Relaxed structures: Fe5O8

The outermost plane of O on both faces of a (110) film of Fe5O8 was replaced by S or Se. The film has 26 atoms in its cell. They relaxed, at the in-plane lattice that an earlier step gave it.

A (110) film of Fe5O8, about 10 Å thick, spin-polarized, relaxed in PBEsol:
26
Lattice="4.6778 0.0001 0 -1.6104 5.4996 0 0 0 21.5084" pbc="T T F"
O -0.132 4.982 6.476
O 3.97 2.29 6.708
Fe 0.609 3.524 7.105
Fe 0.131 0.534 7.216
O 2.226 4.339 7.709
O 1.48 1.945 7.851
Fe 3.116 2.744 8.348
O 3.888 1.121 8.973
O -0.061 3.669 9.03
Fe 0.71 2.063 9.634
Fe 1.408 4.974 9.668
O 2.237 3.099 10.016
O 1.522 0.526 10.229
O -0.065 2.223 11.279
O 2.288 5.15 11.492
Fe 3.117 3.275 11.841
Fe 0.747 0.687 11.874
O 2.247 1.629 12.535
O -0.092 4.58 12.479
Fe 3.018 0.006 13.161
O -0.023 0.805 13.658
O 2.299 3.91 13.799
Fe 1.326 2.216 14.292
Fe -0.762 4.725 14.403
O 2.164 0.459 14.8
O -0.021 3.267 15.033

A (110) film of Fe5O8, about 10 Å thick, spin-polarized, relaxed in r2SCAN:
26
Lattice="4.6778 0.0001 0 -1.6104 5.4996 0 0 0 21.5084" pbc="T T F"
O -0.126 4.977 6.416
O 3.966 2.293 6.637
Fe 0.597 3.52 7.066
Fe 0.113 0.532 7.161
O 2.206 4.36 7.68
O 1.468 1.94 7.812
Fe 3.099 2.746 8.307
O 3.9 1.127 8.924
O -0.073 3.653 8.96
Fe 0.718 2.07 9.611
Fe 1.412 5.006 9.691
O 2.227 3.122 9.998
O 1.508 0.512 10.224
O -0.052 2.237 11.285
O 2.298 5.127 11.51
Fe 3.112 3.243 11.817
Fe 0.739 0.68 11.897
O -0.081 4.596 12.548
O 2.234 1.622 12.584
Fe 3.035 0.003 13.202
O -0.012 0.81 13.696
O 2.318 3.89 13.828
Fe 1.343 2.218 14.347
Fe -0.75 4.729 14.442
O 2.169 0.456 14.872
O -0.027 3.272 15.093

A (110) film of Fe5O8, about 10 Å thick, with S for the outermost O, spin-polarized, relaxed in PBEsol:
26
Lattice="4.6778 0.0001 0 -1.6104 5.4996 0 0 0 21.5528" pbc="T T F"
S -0.179 5.104 5.91
O -0.654 2.286 6.742
Fe 0.67 3.507 7.119
Fe 0.058 0.534 7.299
O 2.274 4.377 7.759
O 1.502 1.906 7.89
Fe 3.13 2.743 8.356
O 3.893 1.105 8.965
O -0.031 3.662 8.997
Fe 0.731 2.052 9.641
Fe 1.399 4.968 9.712
O 2.244 3.098 10.03
O 1.521 0.513 10.268
O -0.064 2.236 11.284
O 2.28 5.151 11.523
Fe 3.126 3.281 11.84
Fe 0.726 0.697 11.912
O 2.242 1.645 12.587
O -0.123 4.587 12.556
Fe 3.005 0.006 13.196
O -0.046 0.844 13.663
O 2.25 3.872 13.794
Fe 1.399 2.216 14.254
Fe -0.823 4.742 14.434
O 2.111 0.463 14.811
S 0.026 3.145 15.643

A (110) film of Fe5O8, about 10 Å thick, with S for the outermost O, spin-polarized, relaxed in r2SCAN (doubtful):
26
Lattice="4.6778 0.0001 0 -1.6104 5.4996 0 0 0 21.5528" pbc="T T F"
S 0.063 5.075 5.589
O -0.607 2.234 6.486
Fe 0.711 3.441 6.892
Fe 0.098 0.501 7.012
O 2.225 4.324 7.458
O 1.47 1.756 7.857
Fe 3.121 2.711 8.225
O 3.992 0.977 8.914
O 0.047 3.643 8.853
Fe 0.743 2.012 9.604
Fe 1.423 4.977 9.718
O 2.211 3.116 10.033
O 1.54 0.494 10.325
O -0.084 2.256 11.228
O 2.313 5.133 11.52
Fe 3.101 3.273 11.835
Fe 0.714 0.737 11.949
O 2.143 1.772 12.639
O -0.2 4.606 12.699
Fe 3.014 0.039 13.328
O -0.013 0.993 13.696
O 2.3 3.925 14.095
Fe 1.359 2.249 14.54
Fe -0.865 4.808 14.661
O 2.064 0.515 15.067
S -0.217 3.174 15.964

A (110) film of Fe5O8, about 10 Å thick, with Se for the outermost O, spin-polarized, relaxed in PBEsol:
26
Lattice="4.6778 0.0001 0 -1.6104 5.4996 0 0 0 21.5528" pbc="T T F"
Se -0.156 5.135 5.73
O -0.652 2.28 6.723
Fe 0.688 3.474 7.118
Fe -0.008 0.542 7.269
O 2.276 4.366 7.739
O 1.51 1.877 7.895
Fe 3.13 2.744 8.354
O 3.893 1.1 8.965
O -0.025 3.657 8.982
Fe 0.735 2.047 9.632
Fe 1.395 4.97 9.719
O 2.245 3.101 10.023
O 1.518 0.51 10.275
O -0.061 2.239 11.278
O 2.28 5.148 11.529
Fe 3.129 3.28 11.834
Fe 0.722 0.703 11.92
O 2.241 1.65 12.588
O -0.129 4.592 12.571
Fe 3.005 0.006 13.198
O -0.054 0.873 13.658
O 2.248 3.883 13.813
Fe 1.465 2.207 14.283
Fe -0.841 4.775 14.435
O 2.109 0.469 14.83
Se 0.002 3.114 15.823

A (110) film of Fe5O8, about 10 Å thick, with Se for the outermost O, spin-polarized, relaxed in r2SCAN (doubtful):
26
Lattice="4.6778 0.0001 0 -1.6104 5.4996 0 0 0 21.5528" pbc="T T F"
Se 0.106 5.111 5.402
O -0.611 2.243 6.483
Fe 0.726 3.427 6.885
Fe 0.082 0.506 7
O 2.238 4.319 7.437
O 1.479 1.727 7.859
Fe 3.121 2.711 8.226
O 0.058 3.637 8.838
O 3.99 0.973 8.914
Fe 0.748 2.005 9.594
Fe 1.42 4.979 9.727
O 2.214 3.116 10.027
O 1.536 0.488 10.332
O -0.079 2.262 11.221
O 2.31 5.133 11.526
Fe 3.104 3.27 11.826
Fe 0.709 0.745 11.959
O 2.145 1.777 12.639
O -0.211 4.612 12.715
Fe 3.013 0.039 13.327
O -0.023 1.023 13.694
O 2.286 3.93 14.116
Fe 1.375 2.244 14.553
Fe -0.88 4.822 14.668
O 2.067 0.507 15.07
Se -0.26 3.138 16.151
